Relaxed structures from a DFT study of an N dangling bond (backed by two Si) near the interface of Si4O5N2 on Si(001)

They can include metastable forms and reference structures, such as a clean host or a free molecule. Learned potentials proposed many of the starting structures, and made any amorphous part.

A reaction's end (H7N22O54Si154, charge +1), relaxed in r2SCAN:
237
Lattice="11.5491 0 0 0 11.5491 0 -0.5436 -0.5228 28.8671" pbc="T T T"
O 10.927 7.276 0.166
O 0.404 11.348 0.288
O 3.311 11.318 0.315
Si 10.312 11.417 0.503
Si 9.315 3.835 0.572
O 5.155 6.018 0.585
Si 4.95 11.248 0.637
Si 2.207 3.549 0.662
Si 4.574 7.53 0.652
Si 5.201 3.281 0.862
Si 9.498 7.448 1.033
Si 2.276 7.585 1.019
Si 1.852 11.347 1.116
Si 9.567 1.783 1.814
O 5.577 8.073 1.813
Si 5.476 5.246 2.047
Si 1.797 5.519 2.021
Si 9.563 9.586 1.97
Si 5.493 1.446 2.149
Si 1.843 1.818 2.234
Si 9.379 5.505 2.234
Si 5.543 9.656 2.29
Si 1.823 9.422 2.379
Si 7.592 1.717 3.272
Si 11.36 1.856 3.415
Si 7.393 5.603 3.426
Si 11.41 5.552 3.431
Si 7.622 9.648 3.396
Si 3.65 5.557 3.51
Si 11.348 9.452 3.521
Si 3.699 1.717 3.639
Si 3.695 9.558 3.739
Si 7.501 3.646 4.741
Si 7.504 7.607 4.712
Si 7.591 -0.071 4.825
Si 11.36 7.493 4.815
Si 11.369 11.445 4.788
Si 3.704 3.682 4.919
Si 11.383 3.698 4.864
Si 3.702 7.508 4.878
Si 3.648 11.438 5.055
Si 9.413 7.528 6.142
Si 9.484 -0.11 6.199
Si 1.751 3.68 6.24
Si 5.648 3.669 6.221
Si 9.42 3.697 6.168
Si 1.739 7.529 6.19
Si 5.644 7.552 6.189
Si 5.664 11.422 6.225
Si 1.674 11.431 6.257
Si 9.424 5.626 7.545
Si 1.713 9.471 7.538
Si 9.45 9.475 7.514
Si 1.73 1.778 7.616
Si 5.631 1.763 7.597
Si 9.46 1.79 7.575
Si 1.75 5.625 7.582
Si 5.654 5.623 7.556
Si 5.623 9.478 7.555
Si 3.685 1.751 8.924
Si 7.542 1.758 8.947
Si 3.703 5.631 8.918
Si 11.36 5.629 8.93
Si 3.653 9.493 8.873
Si 7.544 9.487 8.913
Si 11.363 9.482 8.908
Si 11.371 1.778 8.962
Si 7.539 5.628 8.953
Si -0.169 -0.163 10.314
Si 3.665 -0.17 10.286
Si 7.53 -0.162 10.322
Si -0.169 3.695 10.298
Si 3.691 3.676 10.263
Si 7.528 3.68 10.28
Si -0.168 7.585 10.276
Si 3.667 7.595 10.256
Si 7.538 7.581 10.284
Si 9.443 3.644 11.621
Si 1.778 3.658 11.637
Si 5.604 3.685 11.632
Si 9.469 7.606 11.632
Si 5.589 7.66 11.612
Si 1.77 -0.171 11.689
Si 5.571 -0.161 11.664
Si 9.462 -0.155 11.685
Si 1.754 7.559 11.657
Si 9.486 5.614 12.845
Si 5.543 5.695 12.851
Si 5.569 1.758 13.019
Si 1.762 5.587 12.964
Si 1.753 1.756 13.061
Si 9.449 1.76 13.058
Si 1.81 9.463 13.081
Si 5.622 9.524 13.113
Si 9.455 9.495 13.077
Si 7.521 5.774 14.046
Si -0.207 5.438 14.251
Si 3.699 5.673 14.311
Si -0.177 1.711 14.442
Si 7.486 1.725 14.384
Si 3.681 1.813 14.439
Si -0.145 9.421 14.4
Si 3.719 9.461 14.529
Si 7.562 9.626 14.517
Si 7.333 3.858 15.29
Si -0.117 7.364 15.528
Si 7.533 7.55 15.594
Si -0.175 -0.235 15.81
Si 3.746 -0.1 15.821
Si -0.258 3.613 15.839
Si 3.617 3.807 15.75
Si 3.737 7.476 15.874
Si 7.63 -0.014 16.06
Si 9.072 3.856 16.751
Si 5.627 4.446 16.803
Si 9.493 7.083 16.77
Si 5.78 6.798 16.946
Si 1.69 6.878 16.93
Si 1.756 0.177 17.026
H 1.739 1.676 17.05
Si 1.708 4.372 17.067
Si 5.591 -0.042 17.316
N 9.288 5.428 17.415
Si 9.69 -0.037 17.474
O 8.312 2.762 17.794
O 1.376 7.838 18.238
O 5.372 10.111 18.222
N 5.663 1.342 18.444
O 6.044 3.957 18.355
N 9.783 7.632 18.415
O 10.248 1.119 18.537
O 6.276 6.974 18.513
O 9.49 10.238 18.466
Si 6.907 2.605 18.614
O 1.986 3.717 18.56
Si 9.707 6.006 18.943
Si 1.851 -0.055 19.36
Si 9.4 8.937 19.416
O 11.133 5.434 19.466
N 3.565 -0.105 19.629
O 3.421 8.664 19.579
Si 4.432 9.938 19.559
Si 1.812 8.373 19.691
Si 4.547 1.318 19.798
Si 7.141 7.068 19.875
Si 10.875 1.321 20.035
N 1.052 1.487 19.959
Si 1.929 3.037 20.032
N 7.809 8.667 20.008
O 7.403 2.337 20.127
N 8.49 5.929 20.129
N 1.189 9.989 20.058
N 3.491 2.524 20.58
O 1.358 7.1 20.69
O 7.57 -0.292 20.801
Si 0.456 5.697 20.812
O 10.372 9.024 20.77
O 5.421 9.703 20.823
O 10.61 -0.002 20.922
O 10.152 2.503 20.897
H 6.165 6.846 20.946
O 1.332 4.293 20.986
Si 7.027 9.755 21.049
Si 7.049 1.19 21.238
Si -0.1 10.193 21.178
N 5.371 1.152 21.359
Si 9.022 5.634 21.721
N 10.753 5.863 22.032
H 2.896 0.526 22.101
Si 3.881 1.61 22.076
O 8.629 4.154 22.244
Si 9.258 2.664 22.258
O 7.999 1.65 22.468
O 8.095 6.65 22.602
O 7.345 9.277 22.591
O 0.539 10.363 22.675
Si 7.237 7.829 23.281
O 5.651 7.435 23.352
O 10.173 2.451 23.57
O 3.954 2.049 23.654
H 1.309 4.765 23.711
Si 10.983 6.157 23.708
O 10.782 7.735 24.083
H 6.859 4.791 24.178
Si 1.014 10.886 24.156
N 0.875 5.456 24.31
O 3.232 8.075 24.337
O 2.521 -0.074 24.375
O 9.666 5.527 24.478
O 0.062 0.548 24.635
Si 4.723 7.541 24.672
Si 3.587 1.036 24.913
Si 10.496 1.663 24.938
N 7.807 7.746 24.912
N 0.884 9.477 25.123
N 7.148 4.898 25.154
O 4.693 6.019 25.322
Si 8.471 6.198 25.321
Si 10.914 8.755 25.347
O 4.92 0.266 25.422
H 7.618 4.018 25.381
O 9.781 9.901 25.437
Si 2.2 8.499 25.546
O 9.207 0.923 25.593
N 5.38 8.62 25.825
O 10.988 2.786 25.982
Si 1.368 5.542 25.965
Si 7.053 8.85 26.045
N 7.274 10.558 26.023
O 3.043 1.947 26.139
O 1.831 7.07 26.218
Si 8.906 11.018 26.246
Si 5.678 5.157 26.264
O 2.519 4.481 26.39
O 2.963 9.385 26.648
Si 5.926 -0.085 26.66
O 10.884 7.901 26.718
N 5.114 3.662 26.814
N 8.881 6.143 26.946
Si 3.4 3.27 27.031
N 0.024 5.245 27.003
Si 4.448 9.101 27.183
O 6.483 1.296 27.304
Si -0.374 3.604 27.356
O 6.328 6.027 27.441
Si 10.491 6.498 27.439
O 7.474 8.377 27.544
O 9.229 11.014 27.834
N 5.106 10.529 27.886
Si 6.088 2.732 27.978
Si 7.658 6.809 27.982
O 0.759 2.822 28.181
O 4.375 7.855 28.192
O 9.919 3.609 28.337
O 7.47 3.441 28.424
H 1.22 7.305 28.527
N 3.209 2.981 28.739

A reaction's end (H7N22O54Si154, charge +1), relaxed in r2SCAN:
237
Lattice="11.5491 0 0 0 11.5491 0 -0.5436 -0.5228 28.8671" pbc="T T T"
O 10.917 7.318 0.16
O 0.403 11.362 0.347
O 3.317 11.344 0.378
Si 10.304 11.434 0.5
Si 2.204 3.569 0.645
Si 9.303 3.864 0.561
O 5.11 6.025 0.634
Si 4.967 11.276 0.621
Si 4.583 7.553 0.656
Si 5.202 3.291 0.805
Si 9.464 7.463 0.973
Si 2.279 7.604 1.012
Si 1.854 11.367 1.145
Si 9.567 1.809 1.826
O 5.57 8.087 1.847
Si 1.802 5.542 2.041
Si 9.552 9.583 1.969
Si 5.469 5.237 2.055
Si 5.503 1.483 2.155
Si 9.391 5.541 2.228
Si 1.841 1.854 2.263
Si 5.548 9.67 2.307
Si 1.82 9.419 2.402
Si 7.597 1.733 3.277
Si 11.355 1.873 3.423
Si 7.403 5.609 3.417
Si 11.408 5.566 3.429
Si 7.629 9.665 3.407
Si 3.65 5.554 3.523
Si 11.334 9.476 3.519
Si 3.71 1.731 3.639
Si 3.69 9.569 3.751
Si 7.506 3.664 4.748
Si 7.508 7.616 4.712
Si 7.594 -0.055 4.836
Si 11.367 7.509 4.82
Si 11.371 11.458 4.805
Si 3.702 3.689 4.941
Si 11.382 3.719 4.877
Si 3.71 7.511 4.891
Si 3.654 11.448 5.069
Si 9.415 7.543 6.14
Si 5.671 -0.113 6.235
Si 9.482 -0.093 6.21
Si 5.655 3.679 6.227
Si 9.422 3.71 6.176
Si 1.743 7.544 6.194
Si 5.654 7.563 6.193
Si 1.675 -0.104 6.267
Si 1.75 3.687 6.251
Si 9.431 5.641 7.547
Si 1.726 9.482 7.548
Si 9.456 9.487 7.518
Si 1.734 1.789 7.63
Si 5.635 1.778 7.608
Si 9.465 1.806 7.586
Si 1.754 5.636 7.587
Si 5.653 5.634 7.561
Si 5.63 9.49 7.561
Si 3.69 1.762 8.935
Si 3.707 5.644 8.924
Si 11.363 5.644 8.932
Si 3.664 9.504 8.882
Si 7.55 9.498 8.918
Si 11.367 9.494 8.909
Si 7.547 1.768 8.955
Si 11.372 1.787 8.97
Si 7.544 5.642 8.953
Si -0.159 -0.154 10.317
Si 3.674 -0.159 10.295
Si 7.537 -0.151 10.326
Si -0.161 3.708 10.299
Si 3.693 3.69 10.268
Si 7.531 3.695 10.28
Si -0.159 7.595 10.276
Si 3.672 7.603 10.261
Si 7.542 7.59 10.284
Si 1.781 3.67 11.645
Si 5.609 3.697 11.636
Si 9.449 3.654 11.621
Si 9.475 7.617 11.633
Si 5.596 7.67 11.618
Si 1.774 -0.164 11.696
Si 5.58 -0.153 11.673
Si 9.47 -0.149 11.686
Si 1.76 7.572 11.662
Si 9.495 5.624 12.842
Si 5.543 5.705 12.854
Si 5.576 1.772 13.022
Si 1.768 5.601 12.965
Si 1.76 1.764 13.062
Si 9.46 1.767 13.055
Si 1.819 9.47 13.088
Si 5.628 9.531 13.118
Si 9.463 9.503 13.079
Si 7.529 5.788 14.049
Si -0.201 5.446 14.258
Si 3.702 5.686 14.323
Si 7.498 1.731 14.389
Si 3.685 1.82 14.446
Si -0.141 9.428 14.41
Si -0.17 1.713 14.45
Si 3.726 9.469 14.539
Si 7.571 9.634 14.524
Si 7.34 3.868 15.282
Si -0.11 7.37 15.534
Si 7.544 7.558 15.597
Si -0.166 -0.231 15.817
Si 3.746 -0.092 15.825
Si -0.244 3.621 15.838
Si 3.623 3.815 15.752
Si 3.747 7.485 15.887
Si 7.636 -0.007 16.064
Si 9.08 3.865 16.756
Si 5.639 4.454 16.804
Si 9.503 7.086 16.794
Si 1.693 6.891 16.949
Si 1.761 0.174 17.046
H 1.736 1.673 17.035
Si 5.796 6.809 16.963
Si 1.72 4.378 17.088
Si 5.591 -0.035 17.326
N 9.305 5.429 17.415
Si 9.702 -0.036 17.498
O 8.312 2.755 17.76
O 1.366 7.861 18.233
O 5.373 10.108 18.201
O 6.063 3.957 18.34
N 5.661 1.35 18.43
N 9.789 7.633 18.422
O 10.265 1.126 18.534
O 6.302 6.97 18.51
O 9.486 10.228 18.457
Si 6.917 2.598 18.61
O 2.005 3.701 18.556
Si 9.713 6.004 18.966
Si 1.865 -0.055 19.389
Si 9.395 8.935 19.436
O 11.15 5.443 19.459
O 3.422 8.665 19.543
N 3.582 -0.104 19.613
Si 4.44 9.933 19.553
Si 1.815 8.376 19.701
Si 4.561 1.32 19.812
Si 7.148 7.052 19.906
Si 10.89 1.33 20.048
N 1.069 1.484 19.956
Si 1.945 3.038 20.049
N 7.807 8.657 20.013
O 7.434 2.314 20.099
N 8.493 5.915 20.127
N 1.202 9.992 20.072
N 3.506 2.523 20.583
O 1.369 7.099 20.678
O 7.561 -0.315 20.764
Si 0.45 5.7 20.832
O 10.385 9.029 20.767
O 5.419 9.691 20.809
O 10.614 -0.005 20.904
O 10.191 2.521 20.892
H 6.137 6.824 20.937
O 1.34 4.295 20.974
Si 7.024 9.737 21.074
Si 7.087 1.174 21.228
Si -0.093 10.198 21.198
N 5.402 1.165 21.352
Si 9.015 5.647 21.751
N 10.758 5.877 22.036
H 2.951 0.511 22.092
Si 3.916 1.616 22.095
O 8.642 4.15 22.202
Si 9.285 2.683 22.264
O 8.084 1.6 22.416
O 8.113 6.733 22.534
O 7.323 9.282 22.605
O 0.547 10.388 22.683
Si 7.239 7.825 23.336
O 5.644 7.459 23.382
O 10.211 2.47 23.561
O 3.954 2.055 23.66
Si 10.957 6.186 23.73
H 1.254 4.746 23.761
O 10.82 7.782 24.049
Si 1.017 10.907 24.178
N 0.868 5.494 24.322
O 2.525 -0.053 24.383
O 3.233 8.124 24.355
O 9.658 5.571 24.479
O 0.069 0.576 24.638
H 6.775 2.011 24.559
H 6.821 2.748 24.654
Si 4.713 7.528 24.704
Si 3.589 1.055 24.929
Si 10.503 1.696 24.942
N 7.863 7.783 24.924
N 7.059 5.004 25.127
N 0.881 9.507 25.146
Si 8.324 6.037 25.31
Si 10.904 8.772 25.333
O 4.573 6.079 25.438
O 9.802 9.948 25.432
O 4.91 0.276 25.454
O 9.231 0.955 25.621
Si 2.202 8.527 25.558
N 5.39 8.652 25.833
O 11.029 2.808 25.982
Si 1.351 5.58 25.975
Si 7.078 8.845 26.033
N 7.287 10.578 26.044
O 3.037 1.973 26.146
Si 5.782 5.193 26.147
O 1.808 7.107 26.244
Si 8.914 11.044 26.238
O 2.465 4.49 26.424
Si 5.95 -0.058 26.665
O 10.866 7.929 26.71
O 2.962 9.405 26.679
N 5.101 3.714 26.815
Si 3.423 3.319 26.999
N 0.007 5.281 27.026
N 8.854 6.152 26.952
Si 4.464 9.124 27.172
O 6.5 1.311 27.342
Si -0.392 3.643 27.343
Si 10.435 6.527 27.409
O 6.239 6.041 27.521
O 7.457 8.395 27.561
O 9.249 11.036 27.842
Si 6.084 2.787 27.903
Si 7.602 6.797 27.933
N 5.109 10.561 27.902
O 0.706 2.847 28.226
O 9.89 3.598 28.322
O 4.37 7.937 28.255
O 7.421 3.466 28.517
H 1.199 7.335 28.536
N 3.192 2.991 28.737
